Relaxed structures: P-6m2 NbN(10-10) on P63/mmc AuSn(10-10)

6 cells of NbN(10-10) on 2 of AuSn(10-10), with [0001] along [0001]; the film is strained by −2.0% and −2.8% in the plane and +1.3% along its normal. The learned potential PET-MAD placed the film on the substrate, for up to three pairs of terminations. DFT then relaxed up to 6 Å on each side of the interface, with the rest of the substrate held and the rest of the film rigid, and the same atoms of each slab alone.

The strained slab of P-6m2 NbN(10-10) alone (30 N and 30 Nb atoms), relaxed in r2SCAN+rVV10:
60
Lattice="0 5.5855 0 -8.6686 0 0 0 0 25.6" pbc="T T F"
N -7.216 1.382 7.273
N -4.327 1.382 7.273
N -1.437 1.382 7.273
N -7.216 4.174 7.273
N -4.327 4.174 7.273
N -1.437 4.174 7.273
Nb -8.661 2.779 7.904
Nb -5.771 2.779 7.904
Nb -2.882 2.779 7.904
Nb -8.661 5.571 7.904
Nb -5.771 5.571 7.904
Nb -2.882 5.571 7.904
N -8.661 1.382 9.667
N -5.771 1.382 9.667
N -2.882 1.382 9.667
N -8.661 4.175 9.667
N -5.771 4.175 9.667
N -2.881 4.175 9.667
Nb -7.216 2.778 10.539
Nb -4.326 2.778 10.539
Nb -1.437 2.778 10.539
Nb -7.216 5.571 10.539
Nb -4.326 5.571 10.539
Nb -1.437 5.571 10.539
N -7.214 1.382 12.266
N -4.325 1.382 12.266
N -1.435 1.382 12.266
N -7.214 4.175 12.266
N -4.325 4.175 12.266
N -1.435 4.175 12.266
Nb -8.662 2.779 13.138
Nb -5.773 2.779 13.138
Nb -2.883 2.779 13.138
Nb -8.662 5.571 13.138
Nb -5.773 5.571 13.138
Nb -2.883 5.571 13.138
N -8.664 1.382 14.857
N -5.775 1.382 14.857
N -2.885 1.382 14.857
N -8.664 4.175 14.857
N -5.775 4.175 14.857
N -2.885 4.175 14.857
Nb -7.219 2.779 15.732
Nb -4.33 2.779 15.732
Nb -1.44 2.779 15.732
Nb -7.219 5.572 15.732
Nb -4.33 5.572 15.732
Nb -1.44 5.572 15.732
N -7.219 1.382 17.422
N -4.329 1.382 17.422
N -1.44 1.382 17.422
N -7.219 4.175 17.422
N -4.329 4.175 17.422
N -1.44 4.175 17.422
Nb -8.663 2.782 18.316
Nb -5.773 2.782 18.316
Nb -2.884 2.782 18.316
Nb -8.663 5.575 18.316
Nb -5.773 5.575 18.316
Nb -2.884 5.575 18.316
